Relaxed crystal structures

GeO2 (Pbcn), relaxed in HSE06:
{"group": "Pbcn", "cell": {"a": 4.308, "b": 5.316, "c": 4.761}, "sites": [["Ge", "4c", 0, 0.1578, 0.25], ["O", "8d", 0.2688, 0.3863, 0.4205]]}

AlGeO3 (P-31m), relaxed in r2SCAN0:
{"group": "P-31m", "cell": {"a": 4.784, "c": 5.765}, "sites": [["Al", "2c", "1/3", "2/3", 0], ["Ge", "2e", 0, 0, 0.2919], ["O", "6k", 0.3434, 0, 0.1793]]}

AlGeO3 (P63/mcm), relaxed in HSE06:
{"group": "P6_3/mcm", "cell": {"a": 4.815, "c": 11.604}, "sites": [["Al", "4d", "1/3", "2/3", 0], ["Ge", "4e", 0, 0, 0.1454], ["O", "12k", 0.344, 0, 0.0896]]}

Ge2O3 (R-3c), relaxed in HSE06:
{"group": "R-3c", "cell": {"a": 5.19, "c": 22.19}, "sites": [["Ge", "12c", 0, 0, 0.0548], ["O", "18e", 0.3735, 0, 0.25]]}

Al2Ge4O9 (R3), relaxed in HSE06:
{"group": "R3", "cell": {"a": 4.874, "c": 28.68}, "sites": [["Al", "3a", 0, 0, 0.3334], ["Al", "3a", 0, 0, 0.6666], ["Ge", "3a", 0, 0, 0.0581], ["Ge", "3a", 0, 0, 0.9419], ["Ge", "3a", 0, 0, 0.1427], ["Ge", "3a", 0, 0, 0.8571], ["O", "9b", 0.3431, 0.0002, 0.0359], ["O", "9b", 0.657, -0.0002, 0.9641], ["O", "9b", 0.3334, 0.3251, 0.1666]]}

AlGeO3 (P-3), relaxed in HSE06:
{"group": "P-3", "cell": {"a": 4.796, "c": 11.504}, "sites": [["Al", "2d", "1/3", "2/3", 0.0239], ["Al", "2d", "1/3", "2/3", 0.7936], ["Ge", "2c", 0, 0, 0.1858], ["Ge", "2d", "1/3", "2/3", 0.3661], ["O", "6g", 0.356, 0.0282, 0.0929], ["O", "6g", 0.3224, 0.3187, 0.2758]]}

AlGeO3 (C2/m), relaxed in HSE06:
{"group": "C2/m", "cell": {"a": 5.584, "b": 8.195, "c": 4.681, "beta": 99.14}, "sites": [["Al", "4g", 0, 0.3214, 0], ["Ge", "4i", 0.1903, 0, 0.4204], ["O", "4i", 0.3949, 0, 0.7519], ["O", "8j", 0.2211, 0.1747, 0.2066]]}

AlGeO3 (C2/m), relaxed in r2SCAN0:
{"group": "C2/m", "cell": {"a": 5.558, "b": 8.134, "c": 4.652, "beta": 99.25}, "sites": [["Al", "4g", 0, 0.3214, 0], ["Ge", "4i", 0.1896, 0, 0.4212], ["O", "4i", 0.3942, 0, 0.7518], ["O", "8j", 0.2211, 0.1746, 0.2073]]}

AlGeO3 (P21/c), relaxed in HSE06:
{"group": "P2_1/c", "cell": {"a": 4.689, "b": 9.068, "c": 4.955, "beta": 94.94}, "sites": [["Al", "4e", 0.9355, 0.3395, 0.0585], ["Ge", "4e", 0.4035, 0.4041, 0.6245], ["O", "4e", 0.2061, 0.4718, 0.8882], ["O", "4e", 0.1433, 0.3127, 0.4043], ["O", "4e", 0.6905, 0.2905, 0.752]]}
